Relaxed structures from a DFT study of these cases:
- an O vacancy with added N near the interface of amorphous HfO2 on amorphous In2O3
- an O vacancy near the interface of amorphous HfO2 on amorphous In2O3

They can include metastable forms and reference structures, such as a clean host or a free molecule. Learned potentials proposed many of the starting structures, and made any amorphous part.

A periodic cell (Hf40In52NO157, charge -1), relaxed in r2SCAN:
250
Lattice="11 0 0 0 11 0 0 0 26.2338" pbc="T T T"
O 10.881 9.47 0.048
O 9.498 7.104 0.228
Hf 7.729 8.127 0.221
O 5.835 9.477 0.237
Hf 5.514 5.511 0.323
O 10.98 4.568 0.421
O 3.841 6.494 0.549
In 9.824 0.23 0.604
O 1.059 0.814 0.571
O 7.724 0.863 0.73
In 1.762 5.726 0.673
O 2.712 3.69 0.987
O 2.799 9.674 1.121
In 5.722 0.346 1.382
In 0.766 2.897 1.406
In 4.347 8.317 1.47
O 3.772 1.277 1.587
O 6.473 7.222 1.656
O 8.673 9.337 1.67
O 9.899 1.979 1.859
In 7.92 2.865 2.031
In 10.733 8.418 2.011
O 5.545 4.628 2.093
O 1.485 7.302 2.137
In 2.125 0.14 2.475
O 6.086 2.023 2.623
In 4.174 3.07 2.707
O 8.235 4.745 2.948
O 1.025 4.793 2.879
O 5.624 10.131 3.179
O 0.218 10.226 3.194
O 1.377 1.968 3.278
In 7.485 9.14 3.338
O 4.245 7.491 3.427
In 6.492 5.925 3.456
In 10.126 5.321 3.572
O 9.892 7.419 3.68
In 2.343 6.479 3.842
In 10.274 1.389 3.875
O 8.237 2.003 4.06
O 3.494 4.511 4.18
O 7.11 7.564 4.536
O 2.763 10.573 4.456
In 6.34 0.939 4.56
O 4.359 1.992 4.658
O 10.418 3.413 4.693
In 1.56 3.618 4.658
In 4.255 9.04 4.878
O 7.892 10.427 4.91
O 2.255 8.072 5.34
In 0.925 9.763 5.305
O 6.424 4.972 5.409
In 8.328 3.544 5.533
O 1.266 5.607 5.569
In 8.959 7.509 5.645
O 10.618 0.54 5.706
O 9.235 5.473 5.653
In 4.789 3.706 5.821
O 5.145 10.673 6.147
In 3.222 0.86 6.168
O 6.721 2.351 6.225
O 1.853 2.628 6.458
O 10.329 8.898 6.463
O 4.633 7.893 6.662
In 8.961 10.546 6.663
In 10.769 4.941 7.012
In 2.628 6.744 7.036
In 6.034 6.308 7.14
O 4.18 5.192 7.239
O 7.584 7.858 7.192
O 9.649 3.11 7.416
In 0.355 1.548 7.527
O 4.243 2.336 7.477
N 1.805 10.805 7.481
In 6.019 1.334 7.872
In 5.735 9.293 7.885
O 1.569 5.031 8.147
O 7.389 10.715 8.089
O 10.076 6.451 8.293
O 10.05 0.125 8.412
In 2.949 3.589 8.526
O 7.286 5.114 8.591
O 1.695 7.682 8.635
In 0.394 9.303 8.568
O 4.734 10.91 8.997
In 8.274 7.15 9.092
O 5.956 7.604 9.129
In 8.706 3.465 9.332
O 1.513 2.159 9.381
In 2.645 0.277 9.497
O 6.644 2.343 9.607
In 0.684 6.071 9.718
O 9.585 8.831 9.704
O 10.435 4.367 9.993
In 8.63 10.776 9.998
O 4.039 4.155 10.18
In 6.031 4.45 10.166
O 1.32 9.994 10.489
O 9.341 1.791 10.653
In 5.585 0.757 10.844
O 6.692 9.958 10.865
In 0.36 2.883 11.081
O 7.927 7.274 11.195
In 5.689 7.963 11.18
O 3.595 1.037 11.283
O 7.827 4.236 11.292
O 3.58 7.41 11.274
O 1.665 4.71 11.548
O 0.471 7.135 11.479
O 5.732 5.853 11.745
In 9.695 8.252 11.818
In 2.004 8.595 11.853
In 3.647 5.388 11.951
O 9.037 10.274 12.071
In 8.271 2.561 12.419
O 6.706 1.171 12.501
In 7.68 5.822 12.744
O 0.983 1.611 12.751
O 10.22 3.67 12.873
In 3.084 2.148 12.961
In 0.229 5.497 12.97
O 4.412 3.675 13.127
O 5.82 8.656 13.205
In 7.192 10.236 13.221
In 10.522 0.017 13.28
O 0.192 9.053 13.315
O 9.499 6.776 13.417
O 3.103 9.064 13.565
O 9.264 1.558 14.012
O 7.186 3.491 14.154
O 3.981 6.074 14.178
O 1.538 3.999 14.271
O 3.653 1 14.59
Hf 0.118 2.667 14.606
O 6.722 6.019 14.581
O 0.786 6.484 14.749
Hf 4.51 8.089 14.722
O 8.701 9.263 14.697
Hf 5.376 4.328 14.799
In 2.233 10.429 14.835
O 6.885 0.359 15.146
O 0.496 0.553 15.132
Hf 10.437 8.046 15.127
Hf 2.413 5.521 15.533
Hf 7.926 2.218 15.602
O 9.668 3.647 15.648
O 1.19 8.848 15.749
O 3.577 3.865 15.939
O 6.143 8.421 15.867
O 3.85 9.764 16.093
Hf 4.916 0.627 16.193
O 5.888 2.615 16.25
O 9.237 6.545 16.28
O 3.332 7.196 16.345
Hf 7.147 6.843 16.438
Hf 8.071 10.085 16.482
O 9.123 0.848 16.589
O 0.877 2.451 16.613
O 5.689 5.369 16.703
O 10.047 9.415 16.907
Hf 9.389 4.748 17.288
Hf 0.074 0.758 17.394
O 1.723 5.071 17.381
Hf 2.269 8.533 17.402
O 8.025 3.243 17.466
O 6.239 10.727 17.479
O 3.652 1.179 17.625
Hf 2.558 3.134 17.647
O 7.836 8.38 17.76
O 1.519 10.426 17.889
Hf 6.229 3.997 17.995
O 7.639 5.625 18.243
O 0.652 7.502 18.152
O 4.391 3.447 18.557
O 10.596 4.457 18.796
Hf 9.903 8.628 18.803
O 8.469 10.389 18.82
O 10.078 1.553 19.038
O 1.493 1.68 18.961
Hf 6.562 9.678 19.121
O 3.168 9.048 19.22
Hf 2.917 0.16 19.378
Hf 1.198 5.834 19.381
O 5.83 7.841 19.381
O 2.123 3.901 19.639
O 3.138 6.282 19.581
O 9.064 7.182 19.896
O 4.962 10.729 19.909
Hf 0.236 2.928 20.131
O 6.13 4.466 20.081
Hf 7.142 6.401 20.211
O 10.493 9.885 20.251
Hf 8.937 0.593 20.427
Hf 4.086 3.66 20.527
Hf 4.024 7.671 20.531
O 7.2 1.787 20.588
O 0.519 7.408 20.681
O 3.656 1.7 20.791
O 7.181 10.229 21.058
O 0.282 4.908 21.192
O 1.923 10.742 21.216
O 9.578 2.483 21.334
O 8.424 5.128 21.287
Hf 5.623 0.764 21.544
O 5.483 6.646 21.523
Hf 0.846 9.09 21.747
Hf 7.444 3.479 21.821
Hf 9.893 6.526 21.843
O 1.083 2.464 21.997
O 3.193 4.712 21.979
O 7.803 7.592 21.982
O 5.372 2.84 22.145
O 2.784 8.046 22.072
O 9.325 0.113 22.37
O 10.012 8.518 22.65
O 4.252 10.912 22.73
Hf 2.468 1.052 22.827
Hf 8.046 9.55 22.884
Hf 1.309 4.439 23.03
O 6.462 4.766 23.198
O 0.616 6.439 23.244
Hf 10.227 1.784 23.278
Hf 6.52 6.781 23.39
O 6.78 0.302 23.506
O 8.2 2.743 23.49
Hf 4.436 4.395 23.617
O 6.165 8.813 23.635
O 0.805 0.587 23.817
O 2.996 2.809 23.817
O 1.154 9.019 23.843
O 9.158 6.276 23.877
O 10.738 3.653 24.011
O 4.586 6.424 24.003
Hf 2.631 7.292 24.04
O 2.511 5.217 24.488
Hf 5.034 10.286 24.54
Hf 10.471 7.852 24.7
O 8.585 9.013 24.808
O 3.135 0.418 24.871
O 3.529 8.904 24.916
O 9.356 1.101 25.003
Hf 7.433 1.765 25.098
In 9.393 4.779 25.351
O 6.88 6.546 25.439
O 4.975 3.887 25.513
O 5.484 1.129 25.569
O 1.278 7.346 25.627
Hf 1.792 10.072 25.581
In 3.544 2.24 25.879
O 7.854 3.571 26.164

A periodic cell (Hf40In52NO157, charge +3), relaxed in r2SCAN:
250
Lattice="11 0 0 0 11 0 0 0 26.2338" pbc="T T T"
O 7.738 3.762 0.052
O 9.572 7.118 0.247
Hf 7.715 8.105 0.229
O 0.003 4.521 0.444
Hf 5.849 5.312 0.375
In 1.882 5.566 0.363
O 5.84 9.367 0.356
O 4.054 6.228 0.459
In 9.8 0.209 0.59
O 1.015 0.822 0.592
O 7.701 0.889 0.732
O 2.695 3.595 1.026
In 4.112 8.176 1.056
O 2.676 9.633 1.076
In 5.736 0.275 1.413
In 0.71 2.856 1.494
O 3.763 1.187 1.624
O 6.856 6.864 1.572
O 8.768 9.367 1.621
In 10.839 8.194 1.726
O 1.66 7.096 1.937
O 9.849 1.913 1.952
In 7.918 2.868 2.059
O 5.571 4.62 2.243
In 2.112 0.084 2.451
O 6.049 2.053 2.542
In 4.156 3.084 2.626
O 0.996 4.588 2.992
O 0.313 9.996 3.046
O 4.46 7.452 3.145
O 8.267 4.638 3.301
O 1.243 1.77 3.394
In 7.893 9.501 3.439
O 5.928 10.268 3.407
In 6.502 6.111 3.473
In 2.592 6.233 3.528
In 10.237 5.289 3.779
O 10.354 7.436 3.804
In 10.169 1.206 3.943
O 8.121 1.85 4.09
O 3.366 4.439 4.254
O 7.385 7.8 4.415
O 2.813 10.282 4.446
In 6.204 1.139 4.512
O 4.261 2.084 4.557
In 4.467 8.924 4.649
O 10.293 3.173 4.824
In 1.429 3.434 4.78
In 0.898 8.944 4.754
O 9.113 10.501 4.847
O 2.471 7.61 5.139
In 8.238 3.611 5.361
O 6.245 5.323 5.419
In 9.055 7.52 5.633
O 0.931 5.369 5.651
In 4.754 3.861 5.789
O 9.141 5.491 5.781
In 3.28 0.831 5.898
O 6.561 2.675 6.151
O 5.376 10.991 6.174
O 1.448 1.915 6.267
O 10.63 8.748 6.442
O 4.917 8.188 6.524
In 2.376 6.413 6.902
In 8.988 10.221 6.901
In 5.887 6.445 7.21
O 7.896 8.355 7.213
O 4.055 2.43 7.314
In 10.539 4.954 7.25
O 4.107 5.264 7.295
O 1.881 9.714 7.264
O 9.447 3.092 7.471
N 2.452 10.738 7.601
In 5.93 1.5 7.761
In 0.136 1.865 7.859
In 5.833 9.506 7.904
O 7.467 0.003 8.149
O 1.485 4.707 8.118
O 10.365 0.004 8.237
O 10.152 6.622 8.472
O 7.26 5.282 8.572
O 1.805 7.382 8.621
In 3.034 3.538 8.698
In 0.29 8.81 8.666
O 4.663 0.048 8.952
O 6.008 7.713 9.027
In 8.23 7.243 9.118
In 8.564 3.465 9.392
O 1.52 2.084 9.456
O 6.516 2.502 9.524
O 9.483 8.948 9.727
In 2.607 0.26 9.818
O 10.461 4.214 9.81
In 0.85 5.867 9.83
In 8.588 10.841 10.076
In 6.018 4.604 10.178
O 4.046 4.221 10.277
O 1.329 9.772 10.366
O 9.293 1.792 10.594
O 6.587 10.014 10.737
In 5.578 0.877 10.792
In 0.3 2.856 11.173
O 7.88 7.339 11.203
O 3.531 7.426 11.246
In 5.63 8.044 11.153
O 7.809 4.294 11.289
O 3.624 1.138 11.382
O 0.387 7.111 11.44
O 1.637 4.722 11.535
O 5.715 5.96 11.741
In 9.648 8.275 11.864
In 1.933 8.535 11.948
In 3.646 5.454 12.051
O 8.944 10.284 12.112
O 6.73 1.216 12.426
In 8.245 2.635 12.471
O 1.002 1.651 12.787
O 10.178 3.704 12.838
In 7.623 5.905 12.784
In 0.18 5.522 13.017
In 3.036 2.27 13.073
O 4.439 3.735 13.137
O 5.8 8.697 13.171
In 7.09 10.302 13.242
O 0.177 9.02 13.296
O 9.454 6.795 13.446
O 3.114 9.094 13.556
In 10.225 10.835 13.658
O 9.248 1.622 14.031
O 7.184 3.525 14.175
O 1.53 4.029 14.235
O 3.941 6.129 14.166
O 3.65 1.039 14.613
Hf 0.121 2.663 14.613
O 6.654 6.06 14.606
O 8.796 9.398 14.671
Hf 5.378 4.343 14.847
O 0.764 6.484 14.779
Hf 4.517 8.138 14.75
In 2.237 10.474 14.81
O 6.876 0.387 15.136
O 0.488 0.571 15.169
Hf 10.438 8.02 15.203
Hf 7.925 2.248 15.642
O 9.665 3.67 15.642
Hf 2.417 5.544 15.551
O 1.187 8.887 15.715
O 6.221 8.494 15.811
O 3.562 3.883 15.924
O 3.859 9.785 16.075
Hf 4.909 0.656 16.216
O 5.886 2.64 16.265
O 9.19 6.563 16.275
O 3.345 7.226 16.343
Hf 7.119 6.869 16.485
Hf 8.05 10.096 16.515
O 9.124 0.851 16.582
O 0.88 2.481 16.597
O 5.672 5.383 16.738
O 10.02 9.376 16.909
Hf 9.379 4.763 17.292
Hf 0.074 0.806 17.429
O 1.724 5.087 17.382
Hf 2.252 8.563 17.386
O 8.03 3.255 17.487
O 6.242 10.76 17.49
O 3.635 1.202 17.631
Hf 2.551 3.152 17.665
O 7.816 8.396 17.775
O 1.492 10.447 17.886
Hf 6.229 4.008 18.029
O 0.641 7.506 18.092
O 7.638 5.636 18.255
O 4.381 3.47 18.56
O 10.593 4.475 18.786
Hf 9.915 8.639 18.829
O 8.469 10.406 18.823
O 1.468 1.706 18.953
O 10.047 1.593 19.052
Hf 6.558 9.701 19.14
O 3.156 9.081 19.185
O 5.822 7.863 19.34
Hf 2.905 0.184 19.374
Hf 1.194 5.849 19.355
O 2.11 3.916 19.648
O 3.13 6.289 19.554
O 9.039 7.215 19.906
O 4.947 10.753 19.903
Hf 0.208 2.955 20.138
O 6.123 4.475 20.096
Hf 7.133 6.418 20.208
O 10.491 9.934 20.249
Hf 8.922 0.616 20.445
Hf 4.079 3.696 20.534
Hf 4.016 7.696 20.472
O 7.19 1.819 20.609
O 0.483 7.445 20.605
O 3.655 1.725 20.791
O 7.169 10.261 21.074
O 0.261 4.922 21.182
O 1.915 10.779 21.207
O 8.415 5.146 21.284
O 9.559 2.505 21.37
Hf 5.602 0.805 21.519
O 5.464 6.669 21.46
Hf 0.84 9.114 21.697
Hf 7.436 3.511 21.85
Hf 9.891 6.534 21.82
O 1.069 2.477 21.998
O 3.181 4.721 21.999
O 7.79 7.597 22.005
O 2.781 8.107 22.005
O 5.358 2.866 22.167
O 9.314 0.134 22.395
O 10.015 8.53 22.619
O 4.257 10.929 22.731
Hf 2.453 1.074 22.814
Hf 8.055 9.552 22.89
Hf 1.306 4.439 22.992
O 6.436 4.811 23.203
O 0.695 6.481 23.157
Hf 10.215 1.806 23.301
Hf 6.41 6.836 23.341
O 6.788 0.354 23.564
O 8.19 2.834 23.567
Hf 4.435 4.389 23.639
O 6.149 8.869 23.622
O 0.799 0.613 23.847
O 2.988 2.811 23.826
O 1.178 9.052 23.788
O 9.279 6.263 23.892
O 4.49 6.455 23.857
Hf 2.606 7.316 23.936
O 10.76 3.668 24.021
O 2.486 5.209 24.51
Hf 5.018 10.31 24.507
Hf 10.48 7.865 24.639
O 3.132 0.413 24.844
O 8.591 8.986 24.791
O 9.325 1.173 25.042
O 3.539 8.866 24.98
Hf 7.38 1.764 25.087
O 6.854 6.608 25.348
In 9.425 4.761 25.352
O 5.029 3.789 25.505
Hf 1.736 10.12 25.507
O 5.461 1.052 25.626
O 1.282 7.349 25.58
In 3.55 2.194 25.877
O 10.869 9.48 26.183

A periodic cell (Hf40In52NO157, charge +4, net moment 1 μB), relaxed in r2SCAN:
250
Lattice="11 0 0 0 11 0 0 0 26.2338" pbc="T T T"
O 7.742 3.771 0.053
Hf 7.71 8.117 0.241
O 9.567 7.124 0.253
O 0.005 4.522 0.45
Hf 5.855 5.322 0.377
In 1.884 5.569 0.371
O 4.059 6.236 0.438
O 5.842 9.376 0.366
In 9.791 0.213 0.591
O 1.017 0.82 0.596
O 7.696 0.898 0.732
O 2.698 3.607 1.022
In 4.112 8.176 1.065
O 2.684 9.642 1.1
In 5.732 0.285 1.422
In 0.713 2.853 1.489
O 3.762 1.199 1.625
O 6.848 6.869 1.571
O 8.765 9.376 1.628
In 10.829 8.199 1.74
O 1.658 7.109 1.932
O 9.852 1.911 1.951
In 7.921 2.86 2.06
O 5.561 4.627 2.235
In 2.123 0.093 2.477
O 6.046 2.063 2.547
In 4.151 3.094 2.633
O 0.994 4.6 2.984
O 4.447 7.448 3.146
O 0.301 10.025 3.072
O 8.255 4.629 3.294
O 1.251 1.788 3.381
In 7.876 9.516 3.441
O 5.911 10.28 3.421
In 6.47 6.115 3.47
In 2.561 6.24 3.538
In 10.222 5.284 3.746
O 10.331 7.433 3.786
In 10.177 1.187 3.936
O 8.123 1.828 4.086
O 3.369 4.455 4.252
O 7.35 7.808 4.397
In 6.192 1.15 4.516
O 2.816 10.319 4.46
O 4.262 2.102 4.565
In 4.429 8.926 4.639
O 10.301 3.157 4.82
In 1.434 3.444 4.77
In 0.842 8.948 4.775
O 9.104 10.487 4.856
O 2.444 7.64 5.126
In 8.251 3.591 5.347
O 6.239 5.343 5.421
O 0.956 5.382 5.642
In 9.001 7.486 5.61
In 4.756 3.88 5.793
O 9.151 5.467 5.754
In 3.274 0.857 5.914
O 6.569 2.684 6.147
O 5.341 0.02 6.206
O 1.48 1.926 6.254
O 10.553 8.688 6.439
O 4.869 8.195 6.52
In 2.391 6.443 6.899
In 8.937 10.178 6.9
O 1.794 9.689 7.101
In 10.556 4.952 7.219
In 5.893 6.482 7.2
O 7.835 8.3 7.199
O 4.066 2.431 7.315
O 4.113 5.28 7.308
O 9.482 3.087 7.48
N 2.604 10.497 7.561
In 5.956 1.525 7.77
In 0.15 1.816 7.823
In 5.744 9.533 7.9
O 1.488 4.712 8.113
O 7.441 10.968 8.166
O 10.344 10.975 8.209
O 10.129 6.582 8.483
O 7.25 5.308 8.564
O 1.775 7.396 8.613
In 0.264 8.817 8.619
In 3.034 3.545 8.689
O 4.72 0.131 9.021
O 5.973 7.763 9.039
In 8.212 7.245 9.108
O 1.554 2.021 9.414
In 8.598 3.471 9.397
O 6.567 2.523 9.519
O 9.472 8.946 9.71
In 2.69 0.242 9.795
O 10.488 4.189 9.849
In 0.835 5.863 9.81
In 8.58 10.841 10.078
In 6.026 4.606 10.154
O 4.068 4.15 10.29
O 1.361 9.786 10.295
O 9.305 1.782 10.6
In 5.597 0.944 10.823
O 6.582 10.045 10.849
In 0.325 2.803 11.158
O 7.865 7.359 11.198
In 5.609 8.055 11.152
O 7.817 4.301 11.293
O 3.52 7.422 11.254
O 3.63 1.095 11.423
O 0.379 7.104 11.421
O 1.658 4.711 11.513
O 5.705 5.961 11.712
In 9.646 8.279 11.833
In 1.913 8.542 11.902
In 3.651 5.436 12.034
O 8.954 10.287 12.111
O 6.729 1.266 12.464
In 8.274 2.642 12.476
In 7.607 5.911 12.75
O 1.022 1.635 12.79
O 10.2 3.681 12.843
In 0.205 5.499 12.967
In 3.049 2.26 13.073
O 4.455 3.721 13.134
O 5.765 8.681 13.188
In 7.057 10.3 13.171
O 0.167 9.007 13.267
O 9.455 6.769 13.412
O 3.045 9.061 13.567
In 10.195 10.793 13.704
O 9.252 1.602 14.039
O 7.203 3.49 14.214
O 1.544 4.023 14.215
O 3.938 6.108 14.165
O 3.65 1.016 14.615
Hf 0.133 2.654 14.592
O 6.641 6.024 14.575
O 0.779 6.475 14.74
Hf 4.471 8.108 14.726
O 8.77 9.355 14.658
Hf 5.384 4.297 14.845
In 2.192 10.475 14.772
O 6.869 0.344 15.126
Hf 10.359 7.894 15.13
O 0.482 0.587 15.182
Hf 2.415 5.513 15.534
Hf 7.932 2.208 15.646
O 9.676 3.597 15.676
O 6.145 8.436 15.832
O 0.996 8.959 15.766
O 3.572 3.859 15.922
O 3.769 9.776 16.087
Hf 4.891 0.643 16.215
O 9.145 6.448 16.194
O 5.881 2.591 16.272
O 3.261 7.238 16.304
Hf 7.091 6.807 16.438
Hf 8.013 10.076 16.481
O 9.159 0.758 16.585
O 0.936 2.517 16.58
O 5.666 5.338 16.732
O 9.876 9.029 16.928
Hf 9.368 4.725 17.302
O 1.766 5.087 17.391
Hf 2.248 8.614 17.356
Hf 0.095 0.913 17.458
O 8.027 3.206 17.502
O 6.25 10.745 17.492
O 3.603 1.152 17.634
Hf 2.58 3.166 17.677
O 7.816 8.374 17.679
Hf 6.243 3.984 18.045
O 1.3 10.408 18.002
O 0.712 7.487 18.102
O 7.641 5.623 18.249
O 4.412 3.413 18.574
O 10.62 4.497 18.777
O 8.538 10.345 18.837
O 1.48 1.738 18.964
Hf 10.098 8.635 18.984
O 10.039 1.643 19.056
O 3.164 9.114 19.131
Hf 6.596 9.718 19.158
Hf 1.24 5.861 19.347
O 5.872 7.878 19.292
Hf 2.905 0.196 19.407
O 3.163 6.329 19.573
O 2.144 3.936 19.655
O 9.024 7.284 19.902
O 4.962 10.713 19.943
O 6.125 4.492 20.103
Hf 0.218 2.993 20.157
Hf 7.139 6.428 20.216
O 10.512 10.011 20.372
Hf 8.944 0.62 20.462
Hf 4.102 3.688 20.547
Hf 4.037 7.761 20.458
O 7.201 1.828 20.607
O 0.441 7.537 20.559
O 3.675 1.716 20.794
O 7.203 10.277 21.083
O 0.284 4.966 21.168
O 1.942 10.789 21.229
O 8.445 5.16 21.26
O 9.574 2.524 21.38
O 5.479 6.741 21.44
Hf 5.63 0.805 21.553
Hf 7.456 3.525 21.845
Hf 9.893 6.563 21.841
Hf 0.87 9.146 21.766
O 1.092 2.509 21.997
O 3.202 4.726 21.996
O 7.814 7.598 22.023
O 2.79 8.13 21.995
O 5.374 2.868 22.174
O 9.29 0.178 22.43
O 10.023 8.556 22.652
O 4.258 10.943 22.747
Hf 2.466 1.099 22.833
Hf 8.069 9.574 22.913
Hf 1.321 4.468 22.987
O 0.724 6.527 23.116
O 6.439 4.846 23.157
Hf 10.22 1.835 23.317
Hf 6.41 6.865 23.349
O 6.779 0.382 23.557
O 8.191 2.867 23.573
Hf 4.447 4.406 23.638
O 6.158 8.896 23.623
O 0.799 0.631 23.837
O 3.003 2.83 23.835
O 4.494 6.474 23.841
O 1.197 9.073 23.825
O 9.314 6.273 23.897
Hf 2.615 7.333 23.948
O 10.773 3.703 24.014
O 2.494 5.229 24.504
Hf 5.019 10.324 24.523
Hf 10.484 7.884 24.664
O 8.593 9.01 24.813
O 3.131 0.432 24.856
O 3.547 8.879 24.999
O 9.328 1.212 25.057
Hf 7.377 1.797 25.098
O 6.866 6.616 25.341
In 9.431 4.775 25.363
O 5.056 3.795 25.491
Hf 1.746 10.146 25.547
O 5.465 1.064 25.632
O 1.279 7.336 25.576
In 3.567 2.214 25.883
O 10.874 9.484 26.2

A periodic cell (Hf40In52NO157, charge +4, net moment 1 μB), relaxed in r2SCAN:
250
Lattice="11 0 0 0 11 0 0 0 26.2338" pbc="T T T"
O 7.684 3.722 0.045
Hf 7.715 8.087 0.272
Hf 5.826 5.276 0.371
In 1.926 5.522 0.375
O 4.033 6.237 0.446
O 5.846 9.388 0.38
O 9.575 7.094 0.459
In 9.803 0.228 0.594
O 1.087 0.793 0.613
O 10.816 4.529 0.608
O 7.694 0.94 0.744
In 4.143 8.19 1.038
O 2.626 3.598 1.072
O 2.548 9.512 1.203
In 5.749 0.31 1.472
In 0.738 2.796 1.642
O 6.771 6.873 1.577
O 8.736 9.442 1.565
O 3.776 1.217 1.659
In 10.937 8.41 1.7
O 9.925 1.815 1.992
O 1.265 6.766 2.045
In 7.965 2.776 2.051
O 5.524 4.581 2.215
In 10.15 5.604 2.401
In 2.228 0.079 2.6
O 6.072 2.063 2.633
In 4.163 3.038 2.794
O 8.476 4.56 3.128
O 4.277 7.421 3.116
O 0.348 10.054 3.056
O 0.692 4.429 3.222
In 6.104 6.198 3.43
In 7.795 9.439 3.371
O 5.898 10.312 3.424
O 1.314 1.762 3.5
O 10.139 7.478 3.612
In 2.185 6.103 3.795
In 10.249 0.945 3.999
O 8.279 1.771 4.01
O 3.337 4.372 4.28
O 7.159 7.778 4.34
O 3.124 10.574 4.531
In 6.352 1.133 4.585
In 4.242 8.874 4.597
O 4.421 2.033 4.798
In 0.476 8.9 4.81
O 9.066 10.237 4.781
In 1.349 3.411 4.945
In 8.597 3.632 5.128
O 2.268 7.829 5.065
O 6.141 5.428 5.335
In 8.863 7.297 5.399
O 10.427 2.54 5.469
O 1.295 5.466 5.784
O 0.422 10.924 5.793
In 4.882 3.847 5.91
O 9.252 5.413 5.901
O 6.854 2.845 5.998
In 3.325 0.886 6.258
O 10.324 8.504 6.502
O 6.471 10.885 6.462
O 4.614 8.186 6.553
O 1.882 2.399 6.747
N 1.34 10.635 6.69
In 8.62 10.041 6.851
In 2.699 6.666 6.992
In 6.01 6.631 7.056
O 7.644 8.071 7.067
In 10.777 5.341 7.297
O 4.306 5.337 7.438
In 10.834 1.871 7.532
O 4.551 2.39 7.505
In 6.739 1.675 7.699
O 8.874 0.883 7.869
O 9.792 3.601 7.882
O 0.761 10.849 7.935
In 5.357 9.712 7.955
O 3.644 10.849 8.137
O 1.665 4.949 8.343
In 2.939 3.348 8.535
O 7.231 5.607 8.6
O 1.861 7.653 8.574
In 0.137 8.766 8.612
O 10.182 6.796 8.751
In 8.145 7.487 9.095
O 9.148 9.435 9.093
O 5.86 8.104 9.163
O 6.406 0.151 9.306
O 6.871 2.848 9.414
O 1.347 2.106 9.461
In 8.783 3.927 9.624
In 2.284 0.216 9.698
In 5.92 4.714 9.924
In 1.091 6.047 9.979
In 8.461 0.237 10.052
O 4.226 3.564 10.251
O 10.482 4.694 10.502
O 1.047 9.765 10.455
In 5.395 1.63 10.558
O 9.379 2.012 10.707
In 5.265 7.981 11.126
O 3.598 0.854 11.248
In 0.339 2.906 11.191
O 3.256 7.27 11.231
O 7.819 7.54 11.173
O 7.654 4.405 11.398
O 0.334 7.189 11.53
O 1.753 4.709 11.634
O 5.564 5.956 11.581
In 9.597 8.298 11.941
O 6.819 1.103 11.992
In 1.839 8.603 12.001
O 8.838 10.27 11.957
In 3.641 5.305 12.16
In 8.204 2.699 12.491
In 7.501 6.041 12.705
O 0.991 1.613 12.8
In 3.056 2.041 12.949
In 0.067 5.495 12.936
O 10.153 3.651 12.988
O 5.707 8.792 12.984
O 4.409 3.564 13.158
In 7.031 10.371 13.24
O 0.115 9.078 13.347
O 9.359 6.817 13.448
O 3.067 9.073 13.577
In 10.165 10.879 13.577
O 9.145 1.574 14.032
O 7.074 3.356 14.208
O 3.918 6.065 14.175
O 1.474 4.016 14.306
O 6.594 5.967 14.545
O 3.629 0.954 14.602
Hf 0.098 2.651 14.626
O 8.733 9.425 14.593
O 0.712 6.476 14.714
Hf 4.44 8.11 14.771
Hf 5.331 4.251 14.875
In 2.161 10.442 14.865
O 6.794 0.369 15.095
O 0.418 0.545 15.184
Hf 10.391 7.989 15.184
Hf 2.339 5.497 15.535
Hf 7.896 2.197 15.697
O 9.602 3.58 15.708
O 6.219 8.445 15.656
O 1.146 8.836 15.746
O 3.527 3.856 15.958
O 3.818 9.734 16.103
Hf 4.861 0.626 16.236
O 5.845 2.585 16.334
O 9.133 6.491 16.253
O 3.312 7.203 16.316
Hf 7.092 6.812 16.441
Hf 7.998 10.021 16.469
O 9.073 0.766 16.607
O 0.848 2.461 16.639
O 5.665 5.332 16.721
O 9.917 9.226 16.878
Hf 9.335 4.718 17.329
Hf 0.038 0.802 17.442
O 1.68 5.073 17.389
Hf 2.225 8.527 17.41
O 6.22 10.715 17.463
O 3.573 1.167 17.636
O 7.992 3.206 17.556
Hf 2.518 3.135 17.683
O 7.678 8.353 17.729
O 1.422 10.405 17.904
Hf 6.198 3.977 18.056
O 0.623 7.478 18.129
O 7.596 5.617 18.264
O 4.352 3.429 18.588
O 10.56 4.453 18.823
O 8.463 10.323 18.842
Hf 9.907 8.611 18.853
O 1.436 1.674 18.989
O 10.008 1.567 19.071
Hf 6.535 9.67 19.135
O 3.127 9.059 19.209
Hf 2.868 0.156 19.395
Hf 1.169 5.821 19.376
O 5.791 7.848 19.392
O 3.106 6.272 19.564
O 2.083 3.895 19.668
O 9.006 7.207 19.915
O 4.933 10.749 19.89
O 6.101 4.445 20.123
Hf 0.18 2.925 20.162
Hf 7.105 6.391 20.229
O 10.484 9.899 20.281
Hf 8.907 0.563 20.463
Hf 3.992 7.668 20.502
O 7.187 1.786 20.642
Hf 4.058 3.662 20.555
O 0.46 7.41 20.641
O 3.631 1.693 20.822
O 7.152 10.221 21.09
O 0.236 4.889 21.226
O 1.905 10.743 21.237
O 8.402 5.117 21.295
O 9.547 2.461 21.406
Hf 5.589 0.772 21.522
O 5.445 6.64 21.489
Hf 0.836 9.08 21.74
Hf 9.878 6.509 21.844
Hf 7.429 3.485 21.875
O 1.057 2.443 22.018
O 3.165 4.7 22.016
O 7.788 7.555 22.044
O 2.77 8.081 22.048
O 5.349 2.835 22.188
O 9.307 0.091 22.418
O 10.016 8.489 22.664
Hf 2.463 1.052 22.83
O 4.258 10.899 22.751
Hf 8.047 9.511 22.916
Hf 1.309 4.407 23.012
O 6.424 4.787 23.225
O 0.701 6.461 23.196
Hf 10.231 1.751 23.311
Hf 6.39 6.819 23.377
O 6.789 0.341 23.584
O 8.23 2.89 23.622
Hf 4.425 4.362 23.65
O 6.142 8.854 23.652
O 2.967 2.793 23.844
O 1.178 9.011 23.842
O 0.81 0.568 23.863
O 9.312 6.2 23.941
O 4.475 6.433 23.884
Hf 2.6 7.303 23.985
O 10.83 3.583 24.112
O 2.474 5.186 24.536
Hf 5.026 10.313 24.541
Hf 10.492 7.809 24.673
O 8.586 8.876 24.805
O 3.149 0.403 24.87
O 9.306 1.137 25.036
Hf 7.36 1.751 25.097
O 3.535 8.865 25.056
In 9.346 4.583 25.251
O 6.874 6.569 25.364
O 4.973 3.769 25.519
Hf 1.743 10.141 25.557
O 5.455 1.049 25.657
O 1.273 7.306 25.65
In 3.509 2.192 25.93
O 10.84 9.501 26.123
